Relaxed structures from a DFT study of Cl on As's site in In3AlAs4 (P-43m)

They can include metastable forms and reference structures, such as a clean host or a free molecule. Learned potentials proposed many of the starting structures, and made any amorphous part.

A periodic cell (Al6As23ClIn18, charge +2), relaxed in r2SCAN+rVV10:
48
Lattice="-5.9727 -5.9727 5.9727 -5.9727 5.9727 5.9727 -5.9727 0 -11.9455" pbc="T T T"
As -7.402 -1.419 -10.493
As -7.426 1.37 -7.407
In -8.775 -2.816 -6.164
Al -11.944 0.025 -5.967
In -8.987 2.964 -5.99
Al -5.947 0.024 -5.944
Cl -10.619 -4.619 -4.643
As -7.37 -1.418 -4.499
As -10.51 1.418 -4.536
As -4.531 1.431 -4.515
In -8.947 0.028 -2.981
In -2.975 -0.014 -2.973
In -11.951 2.969 -3.007
In -12.144 -2.814 -2.816
As -13.373 1.371 -1.456
As -16.486 -1.42 -1.425
As -10.464 -1.423 -1.413
As -4.536 -1.42 -1.421
As -7.397 1.441 -1.435
As -10.559 4.539 -1.435
In -8.953 -3.004 0.04
Al -11.899 0.025 0.013
Al -5.982 -0.002 -0.006
In -8.936 3.003 -0.007
As -13.366 -1.444 1.362
As -7.397 -1.433 1.429
As -10.47 1.437 1.428
As -4.579 1.44 1.44
As -7.398 4.564 1.423
In -5.986 -3.024 2.949
In -11.947 -2.982 2.983
In -8.94 -0.011 2.992
In -3.042 -0.011 2.96
In -11.88 2.979 2.984
In -6 3.005 2.99
In -14.747 -0.18 3.147
As -7.404 -4.529 4.546
As -10.52 -1.425 4.525
As -4.603 -1.449 4.534
As -7.398 1.429 4.542
As -13.345 1.475 4.553
Al -6.028 5.935 5.93
In -9.011 -3.014 5.951
Al -11.927 -0.003 5.97
In -8.938 3.002 5.954
As -7.427 -1.441 7.344
As -10.496 1.442 7.374
In -8.992 -0.014 8.921

A periodic cell (Al6As23ClIn18), relaxed in r2SCAN+rVV10:
48
Lattice="-5.9727 -5.9727 5.9727 -5.9727 5.9727 5.9727 -5.9727 0 -11.9455" pbc="T T T"
In -9.054 -0.137 -8.832
As -7.501 1.42 -7.368
As -10.398 -1.665 -7.103
Al -5.867 0.041 -6.113
Al -11.909 -0.059 -5.948
In -9.019 3.013 -5.909
In -8.753 -3.393 -5.485
Cl -11.545 -4.617 -4.624
As -7.239 -1.392 -4.639
As -4.559 1.49 -4.618
As -10.542 1.428 -4.509
In -8.829 0.015 -3.113
In -3.057 -0.002 -3.109
In -5.877 -2.914 -2.987
In -11.888 3.091 -2.969
In -14.971 0.106 -2.918
In -12.244 -2.723 -2.738
As -10.333 4.819 -1.725
As -10.336 -1.45 -1.505
As -7.366 1.447 -1.467
As -16.542 -1.356 -1.357
As -4.475 -1.397 -1.405
As -13.275 1.453 -1.438
In -8.969 3.097 -0.18
Al -0.394 -0.137 -0.117
Al -11.82 -0.025 -0.096
In -8.837 -3.032 -0.006
Al -5.958 0.017 0.007
As -13.297 -1.404 1.341
As -10.468 1.503 1.337
As -7.357 -1.424 1.449
As -7.416 4.522 1.395
As -4.56 1.395 1.528
In -14.72 0.474 2.575
In -8.946 0.044 2.925
In -11.928 -2.934 2.969
In -5.992 3.023 3.023
In -5.943 -2.924 3.099
As -7.543 -4.532 4.428
As -10.475 -1.409 4.534
As -13.241 1.446 4.53
As -7.372 1.385 4.55
In -9.008 -3.042 6.003
Al -11.928 -0.029 5.982
In -9.024 2.854 5.969
As -7.518 -1.366 7.405
As -7.565 4.42 7.438
As -10.606 1.428 7.463

A periodic cell (Al6As23ClIn18, charge -2), relaxed in r2SCAN+rVV10:
48
Lattice="-5.9727 -5.9727 5.9727 -5.9727 5.9727 5.9727 -5.9727 0 -11.9455" pbc="T T T"
In -9.016 -0.082 -8.868
As -7.498 1.473 -7.393
As -10.35 -1.634 -7.169
Al -5.99 0.052 -6.072
Al -11.887 -0.126 -5.908
In -8.96 3.062 -5.9
In -8.688 -3.278 -5.539
Cl -11.327 -4.688 -5.373
As -7.257 -1.318 -4.488
As -10.508 1.438 -4.536
As -13.154 -1.639 -4.388
In -9.201 -5.036 -3.23
In -3.231 0.005 -3.216
In -14.816 -0.096 -2.997
In -8.913 0.054 -2.977
In -11.874 3.055 -2.98
In -5.941 -2.949 -2.899
In -11.51 -3.277 -2.725
As -10.43 4.806 -1.634
As -13.313 1.455 -1.476
As -4.494 -1.408 -1.386
As -7.37 1.498 -1.422
As -10.421 -1.301 -1.306
In -9.04 3.092 -0.143
Al -11.962 0.041 0.042
Al -5.952 0.033 0.001
In -8.831 -2.889 0.064
As -10.637 -4.373 1.301
As -4.506 1.398 1.438
As -10.509 1.52 1.423
As -7.462 4.514 1.414
As -7.281 -1.383 1.535
As -13.562 -1.171 1.523
In -12.046 -2.829 2.942
In -6.01 2.9 2.947
In -8.973 0.034 2.98
In -5.883 -3.017 3.112
As -7.662 -4.572 4.279
As -4.581 4.47 4.458
As -10.489 -1.434 4.58
As -7.37 1.348 4.597
As -13.333 1.456 4.615
Al -6.417 5.693 5.548
In -8.865 -2.995 6.021
Al -11.951 -0.023 6.004
In -8.996 2.877 6.005
As -7.494 4.471 7.397
As -10.508 1.343 7.471

A periodic cell (Al6As23ClIn18, charge -4), relaxed in r2SCAN+rVV10:
48
Lattice="-5.9727 -5.9727 5.9727 -5.9727 5.9727 5.9727 -5.9727 0 -11.9455" pbc="T T T"
In -8.934 -0.026 -8.865
As -7.257 1.569 -7.61
As -10.381 -1.522 -7.24
Al -5.932 0.086 -6.148
In -8.874 2.919 -5.996
Al -11.918 -0.066 -5.946
Cl -11.183 -4.862 -5.507
In -9.009 -2.989 -5.21
As -7.201 -1.178 -4.477
As -10.517 1.439 -4.533
As -13.214 -1.54 -4.434
In -3.178 -0.011 -3.191
In -11.208 -3.069 -3.119
In -5.984 -2.917 -2.918
In -14.804 -0.043 -2.909
In -8.932 0.074 -2.929
In -11.988 2.887 -2.879
As -10.465 4.635 -1.594
As -4.507 -1.409 -1.391
As -7.356 1.51 -1.38
As -10.48 -1.248 -1.26
As -13.535 1.541 -1.209
In -9.085 3.017 -0.077
Al -5.942 0.035 0
In -8.841 -2.838 0.051
Al -12.047 0.054 0.099
As -10.547 -4.418 1.28
As -4.475 1.38 1.405
As -7.457 4.505 1.385
As -13.558 -1.304 1.516
As -7.288 -1.349 1.535
As -10.555 1.479 1.495
In -15.172 0.66 2.781
In -12.012 -2.909 2.907
In -6.003 2.881 2.876
In -8.987 0.022 3.013
In -5.891 -2.987 3.105
As -7.632 -4.581 4.324
As -4.567 4.372 4.424
As -10.527 -1.442 4.567
As -7.401 1.406 4.57
As -13.335 1.476 4.632
Al -6.41 5.573 5.523
In -8.885 -2.951 6.019
Al -11.949 0.021 6.007
In -9.027 2.892 6.024
As -7.476 4.422 7.423
As -10.516 1.348 7.506

A periodic cell (Al6As23ClIn18, charge -3, atomic moments summing to 0.5 μB), relaxed in r2SCAN+rVV10:
48
Lattice="-5.9727 -5.9727 5.9727 -5.9727 5.9727 5.9727 -5.9727 0 -11.9455" pbc="T T T"
In -8.996 -0.074 -8.873
As -7.43 1.497 -7.466
As -10.367 -1.603 -7.201
Al -5.985 0.048 -6.102
Al -11.897 -0.109 -5.923
In -8.923 3.025 -5.934
Cl -11.428 -4.601 -5.418
In -8.806 -3.235 -5.446
As -7.256 -1.29 -4.495
As -10.504 1.436 -4.544
As -13.17 -1.616 -4.408
In -3.221 -0.027 -3.243
In -14.815 -0.081 -3.001
In -8.92 0.048 -2.965
In -5.962 -2.932 -2.896
In -11.902 2.992 -2.948
In -11.41 -3.216 -2.83
As -10.44 4.727 -1.61
As -4.496 -1.401 -1.387
As -13.386 1.466 -1.407
As -7.362 1.498 -1.418
As -10.441 -1.267 -1.273
In -9.063 3.04 -0.116
Al -5.949 0.044 0.002
In -8.835 -2.879 0.052
Al -11.998 0.045 0.071
As -10.61 -4.41 1.27
As -4.497 1.398 1.436
As -7.448 4.496 1.39
As -7.289 -1.369 1.526
As -13.556 -1.222 1.535
As -10.534 1.501 1.464
In -15.208 0.815 2.736
In -12.018 -2.869 2.916
In -5.998 2.913 2.944
In -8.981 0.024 2.99
In -5.898 -3.007 3.1
As -7.683 -4.581 4.258
As -4.574 4.475 4.469
As -10.503 -1.442 4.571
As -7.378 1.365 4.583
As -13.353 1.451 4.598
Al -6.423 5.694 5.541
In -8.874 -2.982 6.014
Al -11.957 -0.006 5.985
In -8.995 2.89 6.003
As -7.475 4.462 7.401
As -10.518 1.355 7.465

A periodic cell (Al6As23ClIn18, charge -1, atomic moments summing to 0.5 μB), relaxed in r2SCAN+rVV10:
48
Lattice="-5.9727 -5.9727 5.9727 -5.9727 5.9727 5.9727 -5.9727 0 -11.9455" pbc="T T T"
In -9.009 -0.064 -8.892
As -7.462 1.462 -7.407
As -10.382 -1.594 -7.201
Al -5.99 0.036 -6.055
Al -11.9 -0.093 -5.917
In -8.956 3.063 -5.916
In -8.761 -3.195 -5.617
Cl -11.305 -4.671 -5.323
As -7.275 -1.355 -4.475
As -10.509 1.444 -4.536
As -13.187 -1.599 -4.416
In -3.216 0.009 -3.192
In -14.829 -0.076 -2.985
In -8.922 0.05 -2.986
In -11.887 3.063 -2.979
In -5.929 -2.979 -2.898
In -11.578 -3.183 -2.788
As -10.438 4.793 -1.613
As -4.501 -1.415 -1.396
As -13.319 1.448 -1.442
As -7.38 1.486 -1.431
As -10.403 -1.331 -1.313
In -9.009 3.096 -0.129
Al -11.95 0.026 0.042
Al -5.96 0.02 -0.004
In -8.834 -2.93 0.072
As -10.645 -4.388 1.326
As -4.519 1.401 1.434
As -10.493 1.512 1.411
As -7.453 4.526 1.427
As -7.297 -1.397 1.523
As -13.541 -1.188 1.515
In -15.122 0.814 2.784
In -6.013 2.909 2.95
In -12.037 -2.831 2.973
In -8.963 0.031 2.976
In -5.896 -3.016 3.093
As -7.641 -4.573 4.298
As -4.575 4.476 4.46
As -10.477 -1.427 4.58
As -13.311 1.437 4.632
As -7.376 1.362 4.589
Al -6.394 5.701 5.569
In -8.88 -3.004 6.013
Al -11.929 -0.033 6.023
In -8.996 2.886 5.995
As -7.494 4.476 7.395
As -10.498 1.357 7.474

A periodic cell (Al6As23ClIn18, charge +1, atomic moments summing to 0.5 μB), relaxed in r2SCAN+rVV10:
48
Lattice="-5.9727 -5.9727 5.9727 -5.9727 5.9727 5.9727 -5.9727 0 -11.9455" pbc="T T T"
As -7.468 1.403 -7.4
As -10.463 -1.556 -7.242
Al -11.931 -0.018 -5.967
Al -5.891 0.055 -6.045
In -9.022 2.984 -5.967
In -8.771 -3.092 -5.806
Cl -11.115 -4.682 -4.614
As -7.268 -1.358 -4.562
As -4.548 1.488 -4.57
As -10.538 1.427 -4.53
In -8.887 0.037 -3.057
In -3.029 0.009 -3.045
In -11.914 3.048 -2.988
In -12.199 -2.772 -2.795
As -10.425 4.691 -1.583
As -10.4 -1.433 -1.481
As -13.316 1.414 -1.466
As -4.504 -1.4 -1.41
As -7.39 1.452 -1.444
Al -0.272 -0.114 -0.099
Al -11.862 -0.001 -0.063
In -8.963 3.051 -0.084
In -8.9 -2.987 0.021
Al -5.974 0.014 0
As -13.332 -1.432 1.323
As -7.373 -1.417 1.448
As -10.488 1.471 1.379
As -7.422 4.551 1.412
As -1.535 -1.497 1.455
As -4.577 1.42 1.486
In -14.727 0.153 2.858
In -5.96 -2.958 3.038
In -11.952 -2.947 2.984
In -3.068 -0.073 3.034
In -8.953 0.027 2.954
In -11.865 3.036 2.983
In -6.01 3.017 3.002
As -7.487 -4.52 4.489
As -10.507 -1.405 4.53
As -7.392 1.41 4.545
As -13.283 1.496 4.559
In -9.028 -3.023 5.978
Al -11.939 -0.014 5.98
In -8.998 2.918 5.962
As -7.481 -1.402 7.367
As -10.568 1.437 7.426
In -9.002 0.046 8.969
As -10.555 -1.386 10.544

A periodic cell (Al6As23ClIn18, charge +1, atomic moments summing to 0.5 μB), relaxed in r2SCAN+rVV10:
48
Lattice="-5.9727 -5.9727 5.9727 -5.9727 5.9727 5.9727 -5.9727 0 -11.9455" pbc="T T T"
As -7.45 1.393 -7.407
As -10.488 -1.52 -7.307
Al -5.904 0.068 -6.001
In -9.032 2.951 -5.981
In -8.891 -3.043 -5.789
As -7.292 -1.351 -4.577
As -10.537 1.397 -4.535
As -4.514 1.475 -4.549
Cl -11.016 -4.922 -4.435
In -8.897 0.012 -3.04
In -3.005 -0.01 -2.998
In -11.966 2.97 -3.002
In -12.16 -2.812 -2.83
As -10.436 -1.431 -1.464
As -10.523 4.56 -1.48
As -4.536 -1.433 -1.423
As -13.379 1.43 -1.427
As -7.398 1.439 -1.441
Al -11.912 0.009 -0.061
In -8.916 -2.983 0.015
Al -5.974 0.001 -0.007
In -8.971 2.982 -0.026
As -13.364 -1.453 1.328
As -7.372 -1.438 1.437
As -10.507 1.416 1.406
As -7.435 4.538 1.411
As -4.569 1.411 1.462
In -11.898 3.026 2.938
In -11.954 -2.975 2.973
In -5.956 -2.988 3.017
In -3.052 -0.071 3.011
In -8.952 -0.016 2.967
In -6.011 2.991 2.979
In -14.743 -0.125 3.07
As -7.439 -4.543 4.536
As -10.523 -1.429 4.527
As -7.408 1.406 4.534
As -13.324 1.481 4.525
As -4.581 4.548 4.553
Al -6.197 5.811 5.916
In -9.022 -3.028 5.97
Al -11.961 -0.027 5.965
Al -5.965 -0.019 5.95
In -9.027 2.896 5.95
As -7.458 -1.423 7.354
As -10.567 1.392 7.418
As -7.523 4.437 7.418
In -8.981 0.015 8.978

A periodic cell (Al6As23ClIn18, charge +1, atomic moments summing to 0.5 μB), relaxed in r2SCAN+rVV10:
48
Lattice="-5.9727 -5.9727 5.9727 -5.9727 5.9727 5.9727 -5.9727 0 -11.9455" pbc="T T T"
As -7.39 1.452 -7.422
In -8.826 -2.812 -6.158
In -8.985 2.961 -5.997
Al -6.032 0.038 -5.942
Cl -10.482 -4.841 -4.994
As -13.33 -1.484 -4.511
As -7.434 -1.413 -4.474
As -10.52 1.412 -4.542
As -4.561 1.429 -4.531
In -11.774 -2.992 -2.951
In -3.012 -0.009 -2.986
In -11.959 2.969 -3.034
In -5.958 -2.962 -2.95
In -9.003 0.024 -2.924
As -7.398 -4.477 -1.364
As -4.561 -1.403 -1.401
As -13.382 1.411 -1.448
As -7.412 1.46 -1.426
As -10.606 4.538 -1.408
As -10.543 -1.334 -1.315
In -9.006 -2.946 0.045
Al -5.999 0.017 0.007
In -8.969 3.002 0.013
Al -11.951 0.089 0.08
As -13.401 -1.425 1.405
As -7.409 -1.417 1.444
As -1.435 -1.407 1.427
As -4.549 1.424 1.416
As -7.414 4.56 1.431
As -10.507 1.479 1.489
In -6.005 2.948 2.948
In -11.942 -2.978 2.991
In -5.987 -3.006 2.959
In -8.963 -0.001 3.011
In -2.992 0.031 2.987
In -14.75 -0.198 3.232
As -7.435 -4.529 4.518
As -4.605 -1.406 4.523
As -4.539 4.485 4.469
As -10.527 -1.423 4.556
As -7.412 1.434 4.554
Al -6.054 5.845 5.791
In -8.964 -2.975 5.991
Al -11.934 0.014 5.998
Al -6.015 0.004 6.005
In -8.963 3.003 5.963
As -10.494 1.442 7.406
In -8.951 -0.035 8.922

A periodic cell (Al6As23ClIn18), relaxed in r2SCAN+rVV10:
48
Lattice="-5.9727 -5.9727 5.9727 -5.9727 5.9727 5.9727 -5.9727 0 -11.9455" pbc="T T T"
In -8.844 0.048 -8.921
As -7.146 1.6 -7.641
In -8.904 2.902 -6.086
Al -5.951 0.126 -6.043
In -9.351 -2.755 -5.498
As -7.372 -1.268 -4.574
As -10.516 1.448 -4.542
As -4.473 1.445 -4.544
In -11.456 -2.749 -3.38
In -5.982 -2.893 -3.065
In -2.934 0.033 -2.949
In -14.906 0.056 -2.898
In -8.91 0.095 -2.933
In -12.054 2.905 -2.931
As -7.414 -4.453 -1.464
As -4.56 -1.402 -1.458
As -10.53 -1.279 -1.384
As -7.365 1.508 -1.379
As -10.583 4.492 -1.4
As -13.617 1.596 -1.189
In -8.995 -2.902 -0.007
Al -5.965 0.005 -0.005
Al -12.038 0.1 0.006
In -9.002 2.977 0.051
Cl -16.561 0.453 1.318
As -13.331 -1.515 1.378
As -7.383 -1.427 1.436
As -4.488 1.376 1.406
As -7.427 4.572 1.401
As -10.546 1.425 1.466
In -5.982 2.936 2.845
In -11.873 -3 2.989
In -5.929 -2.959 3.012
In -8.954 -0.004 2.987
In -14.7 -0.325 3.208
As -4.537 4.411 4.416
As -4.538 -1.33 4.54
As -7.439 1.5 4.484
As -7.333 -4.537 4.612
As -10.502 -1.415 4.558
Al -6.115 5.609 5.832
Al -6.021 0.087 5.922
In -9.082 2.926 5.937
In -8.937 -2.959 6.022
Al -11.972 0.028 5.952
As -7.404 -1.327 7.4
As -10.555 1.393 7.433
As -7.528 4.4 7.406

A periodic cell (Al12As47ClIn36, charge +2), relaxed in r2SCAN+rVV10:
96
Lattice="5.9727 11.9455 5.9727 5.9727 5.9727 -11.9455 -5.9727 11.9455 -5.9727" pbc="T T T"
Cl 1.303 19.226 -16.611
As 4.532 13.363 -13.384
As 1.375 16.462 -13.381
As 4.545 25.32 -13.371
Al 5.975 11.968 -11.94
In 2.988 14.919 -11.937
Al 0.002 17.921 -11.924
In 2.976 20.89 -11.898
As 4.512 10.512 -10.571
As 1.411 13.365 -10.53
As -1.443 16.481 -10.531
As 4.535 16.49 -10.523
As 1.416 19.335 -10.502
As 7.403 19.347 -10.513
As 4.539 22.458 -10.514
As 7.389 25.287 -10.525
In 2.968 11.955 -8.959
In 0.001 14.938 -8.973
In 5.961 14.936 -8.961
In 2.982 17.907 -8.953
In 8.948 17.898 -8.968
In 5.959 20.891 -8.962
In 2.97 23.879 -8.964
In 8.952 23.87 -8.964
In 5.949 26.833 -8.991
In 5.765 9.151 -8.771
As 4.514 7.351 -7.409
As 1.413 10.508 -7.414
As 7.446 10.535 -7.381
As -1.438 13.323 -7.429
As 4.543 13.364 -7.412
As 1.418 16.481 -7.4
As 7.39 16.487 -7.406
As 4.532 19.34 -7.406
As 10.506 19.349 -7.407
As 1.417 22.452 -7.409
As 7.385 22.457 -7.41
As 4.528 25.309 -7.409
In -2.797 15.126 -6.179
In 2.97 8.964 -5.969
Al 0.021 11.948 -5.969
Al 5.966 11.956 -5.963
In 2.99 14.927 -5.987
In 8.945 14.927 -5.99
Al 11.868 17.844 -6.045
Al 0.011 17.93 -5.98
Al 5.951 17.904 -5.985
In 2.974 20.896 -5.988
In 8.909 20.873 -5.992
Al 5.955 23.879 -5.985
As 1.413 7.391 -4.559
As -1.438 10.49 -4.597
As 4.545 10.507 -4.556
As 1.443 13.362 -4.556
As 4.535 16.48 -4.554
As 7.362 19.341 -4.552
As 4.53 22.455 -4.559
As 7.402 13.375 -4.546
As -1.407 16.51 -4.498
As 10.505 16.485 -4.541
As 1.425 19.35 -4.542
In 2.984 5.982 -3.003
In 0.005 8.945 -2.985
In 5.958 8.954 -2.983
In 2.992 11.933 -2.992
In 0.049 14.918 -2.997
In 5.955 14.921 -2.999
In 2.98 17.907 -3.002
In 8.907 17.904 -3.018
In -0.019 20.9 -2.999
In 5.944 20.903 -2.994
In 2.95 23.877 -3.034
In -2.796 11.742 -2.794
As 1.372 4.539 -1.457
As 4.533 7.391 -1.429
As 1.422 10.516 -1.439
As -1.403 13.415 -1.403
As 4.537 13.366 -1.439
As 1.431 16.485 -1.431
As 7.383 16.48 -1.44
As 4.532 19.336 -1.441
As 1.427 22.458 -1.436
In 2.984 8.963 -0.012
Al 0.017 11.931 0.017
Al 5.958 11.931 -0.021
In 2.983 14.918 -0.012
In 8.948 14.93 -0.025
Al -0.014 17.894 -0.012
Al 5.956 17.905 -0.015
In 2.95 20.859 -0.02
As 1.419 7.417 1.42
As 4.538 10.515 1.419
As 7.389 13.368 1.394
As 4.533 16.484 1.416
In 5.95 14.899 2.94
In 2.976 6.021 2.977

A periodic cell (Al12As47ClIn36), relaxed in r2SCAN+rVV10:
96
Lattice="5.9727 11.9455 5.9727 5.9727 5.9727 -11.9455 -5.9727 11.9455 -5.9727" pbc="T T T"
In 0.05 15.021 -14.93
As 1.57 16.747 -13.636
In 2.97 15.057 -12.105
Al 0.08 17.91 -12.016
In 3.041 20.882 -11.954
Al -0.011 11.989 -11.949
In -2.978 14.944 -11.94
Cl 6.352 7.299 -10.612
As 4.482 10.562 -10.59
As 1.428 13.483 -10.603
As -1.403 16.524 -10.554
As 4.549 16.494 -10.57
As 1.448 19.353 -10.544
As 4.554 22.484 -10.527
As 7.401 25.343 -10.501
In -0.004 8.979 -8.96
In 2.942 12.026 -9.03
In 5.951 14.91 -9.016
In -0.009 14.968 -8.969
In 3.012 17.92 -8.994
In 0.019 20.903 -8.978
In 5.976 20.922 -8.966
In 3.01 23.915 -8.961
In -3.001 11.98 -8.94
In 5.653 9.208 -8.729
As 7.372 16.463 -7.45
As 10.38 19.344 -7.535
As 4.479 7.348 -7.374
As 1.501 10.493 -7.438
As 7.471 10.524 -7.425
As -1.386 13.363 -7.41
As 4.546 13.357 -7.434
As 1.464 16.498 -7.421
As 4.548 19.355 -7.42
As 1.448 22.47 -7.414
As 7.381 22.494 -7.403
As 4.567 25.377 -7.425
Al 11.57 17.763 -6.125
In -2.997 8.987 -5.954
Al 0.056 11.901 -6.037
Al 5.962 11.909 -6.002
In 8.856 14.823 -6.032
In 2.997 14.917 -5.988
Al 0.072 17.95 -5.985
Al 5.963 17.899 -6.009
In 3.017 20.932 -5.977
In 8.906 20.88 -6.005
Al -0.006 5.973 -5.944
In 2.937 8.895 -5.905
In -2.798 14.545 -5.495
As -1.387 10.529 -4.577
As 4.54 10.488 -4.569
As 1.427 13.375 -4.563
As 10.356 16.351 -4.562
As -1.308 16.517 -4.551
As 4.548 16.487 -4.56
As 7.358 19.341 -4.562
As 7.345 13.32 -4.54
As 1.469 19.387 -4.533
As 4.545 22.501 -4.532
As 1.427 7.32 -4.447
In -2.814 12.426 -3.384
In -2.92 17.92 -3.06
In -2.977 5.985 -2.984
In -0.015 8.957 -2.979
In 2.995 11.952 -3.019
In 5.963 14.934 -2.989
In 8.902 17.897 -3.021
In 3.031 17.951 -2.989
In 0.012 20.926 -2.978
In 0.073 2.997 -2.902
In 2.984 5.834 -2.87
In 0.106 15 -2.941
As 4.579 7.379 -1.45
As 1.456 10.51 -1.453
As -1.405 7.38 -1.414
As -1.34 13.41 -1.433
As 4.547 13.365 -1.435
As 1.524 16.537 -1.38
As 7.379 16.489 -1.416
As -1.415 19.334 -1.445
As 4.558 19.379 -1.406
As 1.39 22.516 -1.383
As 1.582 4.3 -1.181
Al 0.081 5.917 -0.031
In 3.017 8.94 -0.041
Al 0.026 11.938 -0.034
Al 5.986 11.947 -0.009
In 3.047 14.935 0.035
Al 0.025 17.933 0.005
As 1.452 7.394 1.401
As 4.555 10.503 1.4
As 1.4 13.4 1.383
As 7.397 13.389 1.428
As 4.592 16.48 1.49
In 2.907 11.907 2.879

A periodic cell (Al12As47ClIn36, charge +1, atomic moments summing to 0.5 μB), relaxed in r2SCAN+rVV10:
96
Lattice="5.9727 11.9455 5.9727 5.9727 5.9727 -11.9455 -5.9727 11.9455 -5.9727" pbc="T T T"
Cl 0.843 19.172 -16.586
In 0.014 14.947 -14.949
As 1.476 16.583 -13.49
In 2.99 14.973 -12.015
Al 0.041 17.914 -11.967
Al -0.007 11.963 -11.95
In 3.005 20.899 -11.922
As 4.506 10.527 -10.586
As 1.429 13.419 -10.561
As -1.415 16.497 -10.543
As 4.546 16.491 -10.548
As 1.437 19.344 -10.525
As 4.553 22.474 -10.518
As 7.401 25.311 -10.512
In 2.965 11.979 -8.997
In 5.959 14.921 -8.991
In 0 14.95 -8.966
In 3.002 17.913 -8.976
In 0.009 20.904 -8.967
In 5.973 20.904 -8.967
In 2.996 23.9 -8.962
In 5.729 9.15 -8.778
As 10.442 19.344 -7.468
As 4.502 7.344 -7.399
As 1.465 10.497 -7.424
As 7.455 10.523 -7.414
As -1.404 13.333 -7.421
As 4.548 13.358 -7.427
As 1.449 16.487 -7.412
As 7.385 16.473 -7.432
As 4.545 19.347 -7.415
As 1.44 22.463 -7.412
As 7.385 22.476 -7.408
As 4.554 25.342 -7.413
Al 11.697 17.781 -6.089
In 2.989 2.99 -5.981
Al -0.003 5.967 -5.959
Al 0.049 11.928 -6.004
Al 5.963 11.924 -5.989
In 3.002 14.921 -5.988
In 8.891 14.867 -6.008
Al 5.961 17.899 -6
Al 0.064 17.954 -5.991
In 3.009 20.921 -5.983
In 8.905 20.876 -6
In 2.962 8.923 -5.941
In -2.799 14.874 -5.83
As -1.405 10.502 -4.604
As 4.546 10.493 -4.564
As 1.442 13.37 -4.557
As 4.548 16.483 -4.557
As 7.36 19.34 -4.557
As 1.428 7.358 -4.5
As 7.369 13.336 -4.546
As 10.415 16.406 -4.549
As -1.314 16.555 -4.503
As 1.467 19.373 -4.54
As 4.546 22.482 -4.542
In 0.039 2.973 -2.959
In -2.979 5.965 -2.987
In -0.004 8.952 -2.98
In 3.001 11.941 -3.006
In -2.805 12.041 -3.031
In 5.965 14.925 -2.996
In 0.096 14.969 -2.968
In -2.954 17.948 -3.019
In 3.018 17.932 -2.992
In 8.9 17.898 -3.017
In 0.002 20.905 -2.996
In 5.961 20.915 -2.988
In 2.96 23.896 -2.998
In 2.998 5.911 -2.94
As -1.413 7.378 -1.428
As 4.565 7.39 -1.44
As 1.444 10.511 -1.449
As -1.345 13.442 -1.397
As 4.55 13.362 -1.438
As 1.495 16.514 -1.397
As 7.382 16.481 -1.424
As -1.417 19.345 -1.43
As 4.555 19.358 -1.418
As 1.404 22.479 -1.415
As 1.5 4.427 -1.323
Al 0.051 5.952 -0.015
In 3.006 8.951 -0.026
Al 0.029 11.928 -0.007
Al 5.978 11.936 -0.014
In 3.03 14.926 0.017
Al 0.011 17.913 -0.005
In 2.959 20.891 -0.009
As 1.442 7.404 1.411
As 4.55 10.508 1.411
As 1.421 13.387 1.404
As 7.397 13.376 1.412
As 4.576 16.48 1.461
In 2.945 11.919 2.928

A periodic cell (Al6As23ClIn18, charge +2), relaxed in HSE06:
48
Lattice="-5.9727 -5.9727 5.9727 -5.9727 5.9727 5.9727 -5.9727 0 -11.9455" pbc="T T T"
As -7.408 -1.428 -10.5
As -7.429 1.382 -7.402
In -8.763 -2.803 -6.178
Al -11.947 0.022 -5.968
In -8.99 2.97 -5.982
Al -5.945 0.027 -5.948
Cl -10.628 -4.639 -4.653
As -7.37 -1.415 -4.505
As -10.509 1.417 -4.539
As -4.527 1.436 -4.521
In -8.947 0.025 -2.985
In -2.981 -0.017 -2.977
In -11.943 2.974 -3.016
In -12.152 -2.801 -2.802
As -13.367 1.384 -1.461
As -10.467 -1.417 -1.411
As -4.537 -1.422 -1.423
As -7.4 1.441 -1.437
As -10.551 4.53 -1.428
In -8.953 -2.999 0.035
Al -11.908 0.027 0.016
Al -5.982 0 -0.004
In -8.935 2.992 0.004
As -13.362 -1.449 1.376
As -7.399 -1.433 1.429
As -10.479 1.437 1.433
As -4.571 1.439 1.438
As -7.4 4.562 1.425
In -11.936 -2.987 2.99
In -5.986 -3.016 2.951
In -8.94 -0.011 2.99
In -3.031 -0.007 2.956
In -11.887 2.982 2.983
In -6 2.999 2.986
In -14.732 -0.199 3.168
As -7.408 -4.53 4.538
As -10.514 -1.424 4.53
As -4.592 -1.441 4.529
As -7.399 1.431 4.541
As -13.345 1.475 4.555
Al -6.043 5.92 5.913
In -9.006 -3.017 5.952
Al -11.925 -0.003 5.974
In -8.945 2.994 5.951
As -7.431 -1.439 7.353
As -10.499 1.445 7.383
In -8.993 -0.008 8.925
As -10.513 -1.426 10.514

A periodic cell (Al6As23ClIn18, charge +1, net moment 1 μB), relaxed in HSE06:
48
Lattice="-5.9727 -5.9727 5.9727 -5.9727 5.9727 5.9727 -5.9727 0 -11.9455" pbc="T T T"
As -7.469 1.409 -7.398
As -10.464 -1.551 -7.254
Al -11.929 -0.015 -5.969
Al -5.894 0.06 -6.041
In -9.025 2.989 -5.968
In -8.764 -3.074 -5.821
Cl -11.111 -4.693 -4.61
As -7.273 -1.354 -4.558
As -4.543 1.491 -4.57
As -10.531 1.429 -4.53
In -8.892 0.035 -3.05
In -3.03 0.008 -3.045
In -11.915 3.043 -2.995
In -12.198 -2.769 -2.794
As -10.436 4.679 -1.575
As -10.408 -1.428 -1.474
As -13.318 1.417 -1.468
As -4.507 -1.406 -1.417
As -7.392 1.454 -1.447
Al -0.268 -0.112 -0.097
Al -11.866 0.008 -0.054
In -8.961 3.051 -0.082
In -8.902 -2.983 0.019
Al -5.971 0.015 -0.003
As -13.333 -1.435 1.326
As -7.374 -1.417 1.446
As -10.481 1.473 1.383
As -7.423 4.549 1.415
As -1.536 -1.499 1.454
As -4.571 1.421 1.481
In -14.717 0.122 2.888
In -5.96 -2.961 3.034
In -11.948 -2.95 2.983
In -3.064 -0.069 3.031
In -8.951 0.023 2.956
In -11.869 3.034 2.975
In -6.007 3.01 2.997
As -7.487 -4.521 4.486
As -10.507 -1.406 4.528
As -7.396 1.413 4.544
As -13.284 1.5 4.558
In -9.024 -3.02 5.976
Al -11.94 -0.014 5.98
In -9.001 2.92 5.962
As -7.48 -1.4 7.369
As -10.564 1.436 7.426
In -9.003 0.045 8.972
As -10.559 -1.39 10.537
